Relaxed structures from a DFT study of an adlayer of atomic Si on Pt(111)

They can include metastable forms and reference structures, such as a clean host or a free molecule. Learned potentials proposed many of the starting structures, and made any amorphous part.

A slab (Pt76Si15), relaxed in rev-vdW-DF2 with the first 38 atoms held:
91
Lattice="12.1874 0 0 -6.0937 10.5546 0 0 0 22.5" pbc="T T F"
Pt 0 0 6
Pt 4.811 0.555 6
Pt 9.622 1.111 6
Pt 2.245 1.667 6
Pt 7.056 2.222 6
Pt -0.321 2.777 6
Pt 4.49 3.333 6
Pt 9.301 3.889 6
Pt 1.924 4.444 6
Pt 6.735 5 6
Pt -0.641 5.555 6
Pt 4.169 6.111 6
Pt -3.207 6.666 6
Pt 1.604 7.222 6
Pt 6.414 7.777 6
Pt -0.962 8.333 6
Pt 3.849 8.888 6
Pt -3.528 9.444 6
Pt 1.283 9.999 6
Pt 3.207 0.37 8.283
Pt 8.018 0.926 8.283
Pt 0.641 1.481 8.283
Pt 5.452 2.037 8.283
Pt 10.263 2.592 8.283
Pt 2.886 3.148 8.283
Pt 7.697 3.703 8.283
Pt 0.321 4.259 8.283
Pt 5.132 4.814 8.283
Pt -2.245 5.37 8.283
Pt 2.566 5.925 8.283
Pt 7.377 6.481 8.283
Pt 0 7.036 8.283
Pt 4.811 7.592 8.283
Pt -2.566 8.147 8.283
Pt 2.245 8.703 8.283
Pt -5.132 9.258 8.283
Pt -0.321 9.814 8.283
Pt 4.49 10.369 8.283
Pt -1.609 6.842 10.534
Pt 1.611 0.18 10.619
Pt 6.405 0.736 10.551
Pt 11.21 1.302 10.566
Pt 3.837 1.868 10.584
Pt 8.661 2.42 10.604
Pt 1.265 2.958 10.575
Pt 6.09 3.516 10.559
Pt -1.318 4.06 10.589
Pt 3.528 4.643 10.585
Pt 8.359 5.162 10.597
Pt 0.975 5.76 10.553
Pt 5.79 6.297 10.579
Pt 3.188 7.411 10.598
Pt -4.157 7.968 10.628
Pt 0.649 8.488 10.554
Pt 5.465 9.063 10.577
Pt -1.95 9.633 10.599
Pt 2.893 10.174 10.551
Pt -0.654 5.557 12.793
Pt -0.904 8.289 12.845
Pt 1.298 9.907 12.821
Pt -0.01 0.079 12.902
Pt 4.843 0.537 12.919
Pt 7.071 2.22 12.893
Pt -0.382 2.83 12.915
Pt 1.852 4.511 12.877
Pt 6.824 4.928 12.868
Pt 4.08 6.142 12.896
Pt -3.186 6.567 12.943
Pt 3.836 8.899 12.905
Pt 9.569 1.154 12.958
Pt 2.202 1.69 12.966
Pt 4.452 3.429 13.002
Pt 6.469 7.721 12.978
Pt -3.497 9.443 13.166
Pt 1.581 7.206 14.015
Pt 9.059 3.714 14.284
Si 7.789 0.73 14.738
Si 5.713 6.216 14.664
Si 6.735 9.266 14.73
Si 3.399 0.769 14.815
Si 5.482 2.129 14.803
Si 2.723 3.275 14.751
Si -2.244 7.885 14.773
Si 10.751 2.179 14.896
Si 0.671 5.232 14.878
Si -1.833 5.522 14.888
Si 3.661 7.595 14.942
Si 0.282 8.951 14.876
Si 4.47 10.247 14.874
Si 6.899 4.114 15.156
Si -3.478 9.454 16.049

A slab (Pt76Si19), relaxed in rev-vdW-DF2 with the first 38 atoms held:
95
Lattice="12.1874 0 0 -6.0937 10.5546 0 0 0 22.5" pbc="T T F"
Pt 0 0 6
Pt 4.811 0.555 6
Pt 9.622 1.111 6
Pt 2.245 1.667 6
Pt 7.056 2.222 6
Pt -0.321 2.777 6
Pt 4.49 3.333 6
Pt 9.301 3.889 6
Pt 1.924 4.444 6
Pt 6.735 5 6
Pt -0.641 5.555 6
Pt 4.169 6.111 6
Pt -3.207 6.666 6
Pt 1.604 7.222 6
Pt 6.414 7.777 6
Pt -0.962 8.333 6
Pt 3.849 8.888 6
Pt -3.528 9.444 6
Pt 1.283 9.999 6
Pt 3.207 0.37 8.283
Pt 8.018 0.926 8.283
Pt 0.641 1.481 8.283
Pt 5.452 2.037 8.283
Pt 10.263 2.592 8.283
Pt 2.886 3.148 8.283
Pt 7.697 3.703 8.283
Pt 0.321 4.259 8.283
Pt 5.132 4.814 8.283
Pt -2.245 5.37 8.283
Pt 2.566 5.925 8.283
Pt 7.377 6.481 8.283
Pt 0 7.036 8.283
Pt 4.811 7.592 8.283
Pt -2.566 8.147 8.283
Pt 2.245 8.703 8.283
Pt -5.132 9.258 8.283
Pt -0.321 9.814 8.283
Pt 4.49 10.369 8.283
Pt 1.603 0.179 10.532
Pt 6.091 3.524 10.521
Pt 0.653 8.503 10.528
Pt 6.39 0.745 10.556
Pt 11.211 1.311 10.604
Pt 3.849 1.824 10.602
Pt 8.683 2.399 10.594
Pt 1.275 2.955 10.58
Pt -1.283 4.068 10.624
Pt 3.528 4.635 10.57
Pt 8.364 5.183 10.586
Pt 0.955 5.72 10.567
Pt 5.763 6.312 10.579
Pt -1.617 6.847 10.577
Pt 3.226 7.393 10.592
Pt -4.174 7.942 10.589
Pt 5.447 9.053 10.569
Pt -1.911 9.644 10.579
Pt 2.913 10.185 10.584
Pt 7.027 2.197 12.819
Pt 4.476 3.301 12.849
Pt 6.718 4.981 12.825
Pt -3.477 9.467 12.845
Pt 1.24 10.026 12.794
Pt -6.049 10.532 12.834
Pt 2.275 1.685 12.913
Pt 1.934 4.428 12.922
Pt 1.612 7.217 12.88
Pt -0.983 8.379 12.851
Pt 9.32 3.907 13.046
Pt -0.608 5.589 12.975
Pt -3.179 6.688 13.049
Pt 3.866 8.885 13.01
Pt 9.582 1.109 13.11
Pt -0.305 2.766 13.067
Pt 4.14 6.1 13.096
Pt 6.456 7.748 13.062
Pt 4.838 0.556 13.943
Si -1.198 4.174 14.8
Si 2.79 0.28 14.916
Si 11.373 1.01 14.858
Si 5.719 2.449 14.886
Si 8.104 2.798 14.902
Si 7.928 5.134 14.913
Si -0.653 7.144 14.905
Si 5.619 9.144 14.946
Si 0.039 9.457 14.875
Si 2.441 9.835 14.863
Si 4.362 4.367 15.024
Si 5.767 6.267 14.96
Si -4.248 8.653 14.995
Si 1.237 2.062 15.1
Si 1.552 6.446 15.151
Si 3.58 7.715 15.159
Si 2.076 4.208 15.317
Si -2.88 6.857 15.569
Si 9.357 1.175 16.006

A slab (Pt76Si19), relaxed in rev-vdW-DF2 with the first 38 atoms held:
95
Lattice="12.1874 0 0 -6.0937 10.5546 0 0 0 22.5" pbc="T T F"
Pt 0 0 6
Pt 4.811 0.555 6
Pt 9.622 1.111 6
Pt 2.245 1.667 6
Pt 7.056 2.222 6
Pt -0.321 2.777 6
Pt 4.49 3.333 6
Pt 9.301 3.889 6
Pt 1.924 4.444 6
Pt 6.735 5 6
Pt -0.641 5.555 6
Pt 4.169 6.111 6
Pt -3.207 6.666 6
Pt 1.604 7.222 6
Pt 6.414 7.777 6
Pt -0.962 8.333 6
Pt 3.849 8.888 6
Pt -3.528 9.444 6
Pt 1.283 9.999 6
Pt 3.207 0.37 8.283
Pt 8.018 0.926 8.283
Pt 0.641 1.481 8.283
Pt 5.452 2.037 8.283
Pt 10.263 2.592 8.283
Pt 2.886 3.148 8.283
Pt 7.697 3.703 8.283
Pt 0.321 4.259 8.283
Pt 5.132 4.814 8.283
Pt -2.245 5.37 8.283
Pt 2.566 5.925 8.283
Pt 7.377 6.481 8.283
Pt 0 7.036 8.283
Pt 4.811 7.592 8.283
Pt -2.566 8.147 8.283
Pt 2.245 8.703 8.283
Pt -5.132 9.258 8.283
Pt -0.321 9.814 8.283
Pt 4.49 10.369 8.283
Pt 1.613 0.188 10.542
Pt 6.086 3.518 10.529
Pt 0.661 8.505 10.532
Pt 6.389 0.747 10.578
Pt 11.219 1.304 10.562
Pt 3.84 1.819 10.633
Pt 8.672 2.407 10.576
Pt 1.293 2.947 10.589
Pt -1.292 4.08 10.599
Pt 3.533 4.63 10.571
Pt 8.359 5.189 10.591
Pt 0.96 5.723 10.561
Pt 5.764 6.312 10.579
Pt -1.618 6.854 10.575
Pt 3.232 7.394 10.599
Pt -4.173 7.945 10.591
Pt 5.451 9.054 10.578
Pt -1.907 9.651 10.572
Pt 2.913 10.175 10.57
Pt 7.066 2.21 12.847
Pt 6.715 4.987 12.822
Pt -0.97 8.384 12.835
Pt -3.471 9.489 12.831
Pt 1.289 10.03 12.809
Pt -6.041 10.55 12.83
Pt -0.326 2.786 12.945
Pt 4.471 3.286 12.859
Pt 1.932 4.432 12.911
Pt 1.625 7.22 12.89
Pt 9.61 1.119 12.989
Pt -0.607 5.594 12.955
Pt 2.22 1.709 13.072
Pt 9.314 3.912 13.068
Pt 4.147 6.101 13.089
Pt -3.168 6.701 13.063
Pt 6.463 7.759 13.065
Pt 3.878 8.894 13.053
Pt 4.889 0.546 13.893
Si -0.62 1.196 14.791
Si -1.138 4.13 14.763
Si 5.688 2.442 14.893
Si 7.96 5.209 14.891
Si -0.631 7.12 14.886
Si 5.642 9.232 14.919
Si 0.036 9.43 14.868
Si 2.416 9.704 14.917
Si 2.906 0.204 14.954
Si 8.014 2.899 14.981
Si 4.362 4.373 15.035
Si 5.777 6.262 14.961
Si -4.224 8.634 14.979
Si 1.588 6.441 15.164
Si 3.657 7.671 15.205
Si 2.072 4.181 15.266
Si 1.47 1.952 15.447
Si 9.42 1.177 15.575
Si -2.841 6.878 15.631

A slab (Pt76Si19), relaxed in rev-vdW-DF2 with the first 38 atoms held:
95
Lattice="12.1874 0 0 -6.0937 10.5546 0 0 0 22.5" pbc="T T F"
Pt 0 0 6
Pt 4.811 0.555 6
Pt 9.622 1.111 6
Pt 2.245 1.667 6
Pt 7.056 2.222 6
Pt -0.321 2.777 6
Pt 4.49 3.333 6
Pt 9.301 3.889 6
Pt 1.924 4.444 6
Pt 6.735 5 6
Pt -0.641 5.555 6
Pt 4.169 6.111 6
Pt -3.207 6.666 6
Pt 1.604 7.222 6
Pt 6.414 7.777 6
Pt -0.962 8.333 6
Pt 3.849 8.888 6
Pt -3.528 9.444 6
Pt 1.283 9.999 6
Pt 3.207 0.37 8.283
Pt 8.018 0.926 8.283
Pt 0.641 1.481 8.283
Pt 5.452 2.037 8.283
Pt 10.263 2.592 8.283
Pt 2.886 3.148 8.283
Pt 7.697 3.703 8.283
Pt 0.321 4.259 8.283
Pt 5.132 4.814 8.283
Pt -2.245 5.37 8.283
Pt 2.566 5.925 8.283
Pt 7.377 6.481 8.283
Pt 0 7.036 8.283
Pt 4.811 7.592 8.283
Pt -2.566 8.147 8.283
Pt 2.245 8.703 8.283
Pt -5.132 9.258 8.283
Pt -0.321 9.814 8.283
Pt 4.49 10.369 8.283
Pt 1.287 2.951 10.53
Pt 3.556 4.631 10.549
Pt 0.946 5.747 10.535
Pt 0.632 8.509 10.537
Pt 1.582 0.19 10.576
Pt 6.409 0.758 10.586
Pt 11.227 1.271 10.606
Pt 3.875 1.838 10.577
Pt 8.656 2.397 10.571
Pt 6.116 3.518 10.614
Pt -1.277 4.082 10.572
Pt 8.33 5.184 10.581
Pt 5.755 6.308 10.568
Pt -1.613 6.826 10.608
Pt 3.21 7.427 10.622
Pt -4.179 7.941 10.56
Pt 5.417 9.095 10.618
Pt -1.917 9.636 10.552
Pt 2.909 10.163 10.571
Pt 1.911 4.442 12.778
Pt 6.276 7.855 12.848
Pt -3.528 9.449 12.803
Pt 1.335 9.98 12.783
Pt 9.625 1.09 12.903
Pt 2.3 1.669 12.895
Pt -0.333 2.765 12.883
Pt 4.537 3.349 12.948
Pt 9.318 3.886 12.887
Pt 4.152 6.099 12.949
Pt 1.564 7.176 12.881
Pt -0.946 8.359 12.909
Pt 6.758 5.066 12.98
Pt -3.196 6.635 13.026
Pt 4.824 0.574 13.11
Pt 7.096 2.228 13.081
Pt -0.648 5.536 13.093
Pt 12.166 0.019 13.178
Pt 3.684 8.673 14.026
Si -4.872 9.019 14.736
Si 0.932 2 14.846
Si 6.099 3.635 14.777
Si 1.486 8.67 14.845
Si 6.676 0.407 14.9
Si 3.196 2.843 14.911
Si 2.812 5.185 14.899
Si 6.668 6.63 14.901
Si -2.367 9.474 14.865
Si 10.41 0.086 14.979
Si -0.343 4.008 15.019
Si -1.525 7.283 15.005
Si 8.637 1.662 15.084
Si 0.666 6.293 15.128
Si 9.531 3.78 15.258
Si 4.382 6.884 15.326
Si -3.388 5.96 15.405
Si 4.532 0.977 15.631
Si 0.259 0.16 16.116

A slab (Pt76Si19), relaxed in rev-vdW-DF2 with the first 38 atoms held:
95
Lattice="12.1874 0 0 -6.0937 10.5546 0 0 0 22.5" pbc="T T F"
Pt 0 0 6
Pt 4.811 0.555 6
Pt 9.622 1.111 6
Pt 2.245 1.667 6
Pt 7.056 2.222 6
Pt -0.321 2.777 6
Pt 4.49 3.333 6
Pt 9.301 3.889 6
Pt 1.924 4.444 6
Pt 6.735 5 6
Pt -0.641 5.555 6
Pt 4.169 6.111 6
Pt -3.207 6.666 6
Pt 1.604 7.222 6
Pt 6.414 7.777 6
Pt -0.962 8.333 6
Pt 3.849 8.888 6
Pt -3.528 9.444 6
Pt 1.283 9.999 6
Pt 3.207 0.37 8.283
Pt 8.018 0.926 8.283
Pt 0.641 1.481 8.283
Pt 5.452 2.037 8.283
Pt 10.263 2.592 8.283
Pt 2.886 3.148 8.283
Pt 7.697 3.703 8.283
Pt 0.321 4.259 8.283
Pt 5.132 4.814 8.283
Pt -2.245 5.37 8.283
Pt 2.566 5.925 8.283
Pt 7.377 6.481 8.283
Pt 0 7.036 8.283
Pt 4.811 7.592 8.283
Pt -2.566 8.147 8.283
Pt 2.245 8.703 8.283
Pt -5.132 9.258 8.283
Pt -0.321 9.814 8.283
Pt 4.49 10.369 8.283
Pt 1.591 0.178 10.531
Pt 6.096 3.515 10.533
Pt 0.652 8.514 10.519
Pt 6.397 0.752 10.601
Pt 11.221 1.308 10.563
Pt 3.863 1.828 10.581
Pt 8.663 2.412 10.577
Pt 1.293 2.973 10.576
Pt -1.285 4.074 10.622
Pt 3.52 4.634 10.593
Pt 8.365 5.186 10.6
Pt 0.956 5.714 10.588
Pt 5.763 6.304 10.566
Pt -1.613 6.834 10.596
Pt 3.233 7.4 10.576
Pt -4.176 7.934 10.584
Pt 5.438 9.062 10.596
Pt -1.906 9.645 10.56
Pt 2.898 10.174 10.569
Pt 4.496 3.28 12.846
Pt 6.701 4.976 12.831
Pt 1.611 7.257 12.817
Pt -0.967 8.373 12.823
Pt -3.483 9.463 12.803
Pt 1.267 10.037 12.844
Pt -0.001 0.004 12.891
Pt 9.613 1.116 12.908
Pt 2.303 1.663 12.851
Pt 7.07 2.197 12.924
Pt -0.3 2.739 12.967
Pt -0.624 5.539 13.049
Pt 6.417 7.772 13.013
Pt 9.294 3.885 13.057
Pt 1.943 4.415 13.061
Pt 4.137 6.1 13.059
Pt -3.181 6.702 13.1
Pt 3.87 8.93 13.099
Pt 4.803 0.534 13.936
Si -1.233 3.957 14.793
Si 8.035 5.175 14.845
Si 2.725 0.25 14.875
Si 1.066 2.015 14.897
Si 5.582 2.439 14.925
Si 1.16 6.107 14.898
Si 5.773 6.108 14.936
Si -0.932 7.145 14.912
Si -4.255 8.55 14.883
Si -0.084 9.39 14.885
Si 4.17 4.354 14.988
Si 3.201 7.433 14.964
Si 2.256 9.599 15.017
Si 7.895 2.88 15.126
Si 11.567 0.434 15.175
Si 5.533 8.594 15.162
Si 9.361 1.102 15.296
Si 1.944 4.065 15.614
Si -3 6.862 15.931

A slab (Pt76Si20), relaxed in rev-vdW-DF2 with the first 38 atoms held:
96
Lattice="12.1874 0 0 -6.0937 10.5546 0 0 0 22.5" pbc="T T F"
Pt 0 0 6
Pt 4.811 0.555 6
Pt 9.622 1.111 6
Pt 2.245 1.667 6
Pt 7.056 2.222 6
Pt -0.321 2.777 6
Pt 4.49 3.333 6
Pt 9.301 3.889 6
Pt 1.924 4.444 6
Pt 6.735 5 6
Pt -0.641 5.555 6
Pt 4.169 6.111 6
Pt -3.207 6.666 6
Pt 1.604 7.222 6
Pt 6.414 7.777 6
Pt -0.962 8.333 6
Pt 3.849 8.888 6
Pt -3.528 9.444 6
Pt 1.283 9.999 6
Pt 3.207 0.37 8.283
Pt 8.018 0.926 8.283
Pt 0.641 1.481 8.283
Pt 5.452 2.037 8.283
Pt 10.263 2.592 8.283
Pt 2.886 3.148 8.283
Pt 7.697 3.703 8.283
Pt 0.321 4.259 8.283
Pt 5.132 4.814 8.283
Pt -2.245 5.37 8.283
Pt 2.566 5.925 8.283
Pt 7.377 6.481 8.283
Pt 0 7.036 8.283
Pt 4.811 7.592 8.283
Pt -2.566 8.147 8.283
Pt 2.245 8.703 8.283
Pt -5.132 9.258 8.283
Pt -0.321 9.814 8.283
Pt 4.49 10.369 8.283
Pt 1.595 0.177 10.523
Pt 0.656 8.519 10.534
Pt 6.413 0.753 10.622
Pt 11.208 1.313 10.56
Pt 3.859 1.833 10.569
Pt 8.657 2.391 10.608
Pt 1.291 2.973 10.573
Pt 6.108 3.508 10.552
Pt -1.27 4.079 10.609
Pt 3.522 4.636 10.586
Pt 8.352 5.175 10.55
Pt 0.954 5.72 10.591
Pt 5.763 6.299 10.587
Pt -1.597 6.841 10.573
Pt 3.228 7.394 10.581
Pt -4.191 7.944 10.565
Pt 5.435 9.047 10.577
Pt -1.908 9.633 10.566
Pt 2.898 10.175 10.585
Pt 6.718 4.972 12.847
Pt 1.607 7.249 12.829
Pt -3.51 9.415 12.838
Pt 6.096 10.538 12.802
Pt 2.257 1.677 12.873
Pt 4.488 3.318 12.851
Pt 9.316 3.894 12.939
Pt -3.193 6.678 12.925
Pt -0.97 8.314 12.872
Pt 1.326 10.022 12.908
Pt 9.636 1.115 13.012
Pt -0.312 2.759 12.973
Pt 1.922 4.414 13.042
Pt 4.835 0.553 13.1
Pt 7.133 2.237 13.083
Pt -0.628 5.556 13.098
Pt 4.128 6.093 13.072
Pt 6.417 7.764 13.081
Pt 3.869 8.91 13.058
Si 2.798 0.288 14.797
Si -1.325 3.962 14.786
Si 8.113 4.925 14.805
Si -0.281 9.605 14.843
Si 0.978 1.939 14.921
Si 5.365 2.251 14.884
Si 1.147 6.071 14.915
Si 5.842 6.086 14.903
Si 3.113 7.484 14.939
Si 11.36 0.449 15.012
Si 4.17 4.357 15.002
Si -4.446 8.735 14.987
Si -0.826 7.267 15.054
Si 5.355 8.595 15.196
Si 2.05 9.577 15.168
Si 9.162 1.103 15.349
Si -3.08 6.894 15.398
Si 7.561 2.781 15.469
Si 1.919 4.009 15.542
Si 4.6 0.504 16.291

A slab (Pt76Si20), relaxed in rev-vdW-DF2 with the first 38 atoms held:
96
Lattice="12.1874 0 0 -6.0937 10.5546 0 0 0 22.5" pbc="T T F"
Pt 0 0 6
Pt 4.811 0.555 6
Pt 9.622 1.111 6
Pt 2.245 1.667 6
Pt 7.056 2.222 6
Pt -0.321 2.777 6
Pt 4.49 3.333 6
Pt 9.301 3.889 6
Pt 1.924 4.444 6
Pt 6.735 5 6
Pt -0.641 5.555 6
Pt 4.169 6.111 6
Pt -3.207 6.666 6
Pt 1.604 7.222 6
Pt 6.414 7.777 6
Pt -0.962 8.333 6
Pt 3.849 8.888 6
Pt -3.528 9.444 6
Pt 1.283 9.999 6
Pt 3.207 0.37 8.283
Pt 8.018 0.926 8.283
Pt 0.641 1.481 8.283
Pt 5.452 2.037 8.283
Pt 10.263 2.592 8.283
Pt 2.886 3.148 8.283
Pt 7.697 3.703 8.283
Pt 0.321 4.259 8.283
Pt 5.132 4.814 8.283
Pt -2.245 5.37 8.283
Pt 2.566 5.925 8.283
Pt 7.377 6.481 8.283
Pt 0 7.036 8.283
Pt 4.811 7.592 8.283
Pt -2.566 8.147 8.283
Pt 2.245 8.703 8.283
Pt -5.132 9.258 8.283
Pt -0.321 9.814 8.283
Pt 4.49 10.369 8.283
Pt 1.286 2.969 10.524
Pt -4.177 7.948 10.549
Pt 2.887 10.166 10.535
Pt 1.59 0.18 10.565
Pt 6.407 0.752 10.591
Pt 11.227 1.274 10.568
Pt 3.86 1.831 10.575
Pt 8.651 2.402 10.573
Pt 6.098 3.501 10.612
Pt -1.284 4.093 10.566
Pt 3.557 4.629 10.56
Pt 8.329 5.17 10.553
Pt 0.95 5.763 10.576
Pt 5.766 6.299 10.607
Pt -1.587 6.848 10.586
Pt 3.2 7.396 10.586
Pt 0.628 8.502 10.585
Pt 5.471 9.062 10.619
Pt -1.908 9.62 10.584
Pt -0.346 2.783 12.835
Pt 1.919 4.457 12.804
Pt -3.216 6.702 12.841
Pt -3.534 9.457 12.849
Pt 1.315 9.989 12.832
Pt 9.613 1.137 12.878
Pt 2.251 1.654 12.872
Pt 9.31 3.877 12.93
Pt 3.855 8.845 12.906
Pt 4.791 0.574 13.04
Pt 4.475 3.334 12.973
Pt 6.742 4.983 12.952
Pt 4.174 6.098 13.01
Pt 7.057 2.212 13.101
Pt -0.644 5.565 13.084
Pt 1.624 7.197 13.06
Pt 6.394 7.707 13.074
Pt -0.944 8.379 13.072
Pt 6.084 10.542 13.091
Si 0.774 1.87 14.797
Si 6.019 3.61 14.79
Si 8.251 5.517 14.808
Si 4.299 10.44 14.843
Si 6.616 0.419 14.916
Si 3.118 2.625 14.916
Si -1.814 6.901 14.905
Si 0.767 8.564 14.938
Si -4.904 9.226 14.877
Si -0.47 3.924 14.984
Si 2.726 4.932 15.017
Si -2.477 9.207 14.996
Si 8.642 1.52 15.066
Si 0.597 6.065 15.202
Si 3.111 8.431 15.166
Si 9.441 3.661 15.404
Si 4.396 6.503 15.352
Si 4.441 0.775 15.537
Si 6.651 7.053 15.455
Si 0.068 0.2 16.298

A slab (Pt76Si20), relaxed in rev-vdW-DF2 with the first 38 atoms held:
96
Lattice="12.1874 0 0 -6.0937 10.5546 0 0 0 22.5" pbc="T T F"
Pt 0 0 6
Pt 4.811 0.555 6
Pt 9.622 1.111 6
Pt 2.245 1.667 6
Pt 7.056 2.222 6
Pt -0.321 2.777 6
Pt 4.49 3.333 6
Pt 9.301 3.889 6
Pt 1.924 4.444 6
Pt 6.735 5 6
Pt -0.641 5.555 6
Pt 4.169 6.111 6
Pt -3.207 6.666 6
Pt 1.604 7.222 6
Pt 6.414 7.777 6
Pt -0.962 8.333 6
Pt 3.849 8.888 6
Pt -3.528 9.444 6
Pt 1.283 9.999 6
Pt 3.207 0.37 8.283
Pt 8.018 0.926 8.283
Pt 0.641 1.481 8.283
Pt 5.452 2.037 8.283
Pt 10.263 2.592 8.283
Pt 2.886 3.148 8.283
Pt 7.697 3.703 8.283
Pt 0.321 4.259 8.283
Pt 5.132 4.814 8.283
Pt -2.245 5.37 8.283
Pt 2.566 5.925 8.283
Pt 7.377 6.481 8.283
Pt 0 7.036 8.283
Pt 4.811 7.592 8.283
Pt -2.566 8.147 8.283
Pt 2.245 8.703 8.283
Pt -5.132 9.258 8.283
Pt -0.321 9.814 8.283
Pt 4.49 10.369 8.283
Pt 3.54 4.619 10.55
Pt -4.157 7.963 10.535
Pt 2.878 10.176 10.523
Pt 1.601 0.196 10.623
Pt 6.396 0.757 10.56
Pt 11.235 1.276 10.569
Pt 3.846 1.834 10.608
Pt 8.667 2.417 10.572
Pt 1.296 2.951 10.553
Pt 6.105 3.523 10.609
Pt -1.289 4.079 10.586
Pt 8.33 5.164 10.591
Pt 0.952 5.744 10.588
Pt 5.779 6.285 10.573
Pt -1.584 6.837 10.579
Pt 3.185 7.388 10.565
Pt 0.624 8.491 10.576
Pt 5.468 9.076 10.567
Pt -1.914 9.619 10.585
Pt -3.206 6.692 12.829
Pt 3.864 8.856 12.841
Pt 1.283 9.982 12.801
Pt 9.631 1.119 12.871
Pt -0.325 2.76 12.851
Pt 4.502 3.338 12.937
Pt 1.905 4.416 12.851
Pt 4.181 6.121 12.922
Pt 6.405 7.757 12.876
Pt -3.485 9.463 12.911
Pt 4.824 0.557 13.015
Pt 7.061 2.202 12.97
Pt 9.296 3.856 13.041
Pt 2.32 1.678 13.082
Pt 6.746 5 13.098
Pt -0.686 5.535 13.07
Pt 1.603 7.207 13.081
Pt -0.941 8.351 13.052
Pt -6.071 10.55 13.099
Si 6.05 3.405 14.784
Si 3.3 4.363 14.806
Si -5.098 9.049 14.848
Si 4.085 10.288 14.795
Si 8.349 1.378 14.917
Si 0.548 1.693 14.886
Si 1.024 5.528 14.905
Si 8.52 5.515 14.914
Si -1.703 6.93 14.936
Si -0.649 3.799 15
Si 2.926 8.181 14.988
Si 0.452 10.441 15.012
Si 6.547 6.711 15.058
Si 0.54 8.034 15.196
Si -2.768 9.02 15.172
Si 4.35 0.542 15.356
Si 4.292 6.336 15.39
Si 2.747 2.219 15.463
Si 9.286 3.45 15.541
Si 5.88 10.503 16.299

A slab (Pt76Si20), relaxed in rev-vdW-DF2 with the first 38 atoms held:
96
Lattice="12.1874 0 0 -6.0937 10.5546 0 0 0 22.5" pbc="T T F"
Pt 0 0 6
Pt 4.811 0.555 6
Pt 9.622 1.111 6
Pt 2.245 1.667 6
Pt 7.056 2.222 6
Pt -0.321 2.777 6
Pt 4.49 3.333 6
Pt 9.301 3.889 6
Pt 1.924 4.444 6
Pt 6.735 5 6
Pt -0.641 5.555 6
Pt 4.169 6.111 6
Pt -3.207 6.666 6
Pt 1.604 7.222 6
Pt 6.414 7.777 6
Pt -0.962 8.333 6
Pt 3.849 8.888 6
Pt -3.528 9.444 6
Pt 1.283 9.999 6
Pt 3.207 0.37 8.283
Pt 8.018 0.926 8.283
Pt 0.641 1.481 8.283
Pt 5.452 2.037 8.283
Pt 10.263 2.592 8.283
Pt 2.886 3.148 8.283
Pt 7.697 3.703 8.283
Pt 0.321 4.259 8.283
Pt 5.132 4.814 8.283
Pt -2.245 5.37 8.283
Pt 2.566 5.925 8.283
Pt 7.377 6.481 8.283
Pt 0 7.036 8.283
Pt 4.811 7.592 8.283
Pt -2.566 8.147 8.283
Pt 2.245 8.703 8.283
Pt -5.132 9.258 8.283
Pt -0.321 9.814 8.283
Pt 4.49 10.369 8.283
Pt 6.425 0.755 10.544
Pt 3.546 4.623 10.534
Pt 0.657 8.505 10.54
Pt -1.951 9.624 10.55
Pt 11.234 1.264 10.597
Pt 3.823 1.848 10.584
Pt 8.652 2.398 10.579
Pt 1.277 2.915 10.559
Pt 6.111 3.503 10.61
Pt -1.279 4.059 10.559
Pt 8.331 5.18 10.566
Pt 0.957 5.743 10.573
Pt 5.78 6.287 10.559
Pt -1.602 6.826 10.555
Pt 3.204 7.402 10.57
Pt -4.16 7.978 10.584
Pt 5.462 9.08 10.593
Pt 2.894 10.185 10.563
Pt 1.606 0.175 10.727
Pt 4.853 0.543 12.82
Pt 1.94 4.35 12.782
Pt -0.946 8.361 12.819
Pt 9.664 1.115 12.95
Pt -0.317 2.791 12.908
Pt 4.513 3.297 12.933
Pt 9.266 3.886 12.9
Pt 4.164 6.107 12.917
Pt -3.208 6.709 12.918
Pt 6.39 7.765 12.883
Pt 3.871 8.851 12.933
Pt 1.336 9.975 12.873
Pt 6.712 5.006 13.001
Pt -0.691 5.522 13.005
Pt 1.593 7.155 13.032
Pt 7.095 2.204 13.118
Pt 2.283 1.648 13.196
Pt -3.481 9.436 13.171
Pt 6.096 10.522 13.159
Si 1.13 5.489 14.689
Si 6.032 3.523 14.844
Si 3.277 4.154 14.799
Si 8.548 5.247 14.8
Si -1.76 7.322 14.808
Si 3.791 0.526 14.937
Si 6.269 0.496 14.862
Si 0.413 1.767 14.902
Si -1.779 3.08 14.871
Si 0.431 8.619 14.853
Si 7.008 8.823 14.925
Si 3.437 10.228 14.902
Si 6.481 6.481 14.996
Si 2.751 7.985 15.012
Si 8.398 1.745 15.203
Si 4.193 6.186 15.389
Si -1.038 5.261 15.643
Si 2.498 2.247 15.849
Si -3.028 9.026 15.752
Si 5.574 10.4 15.79
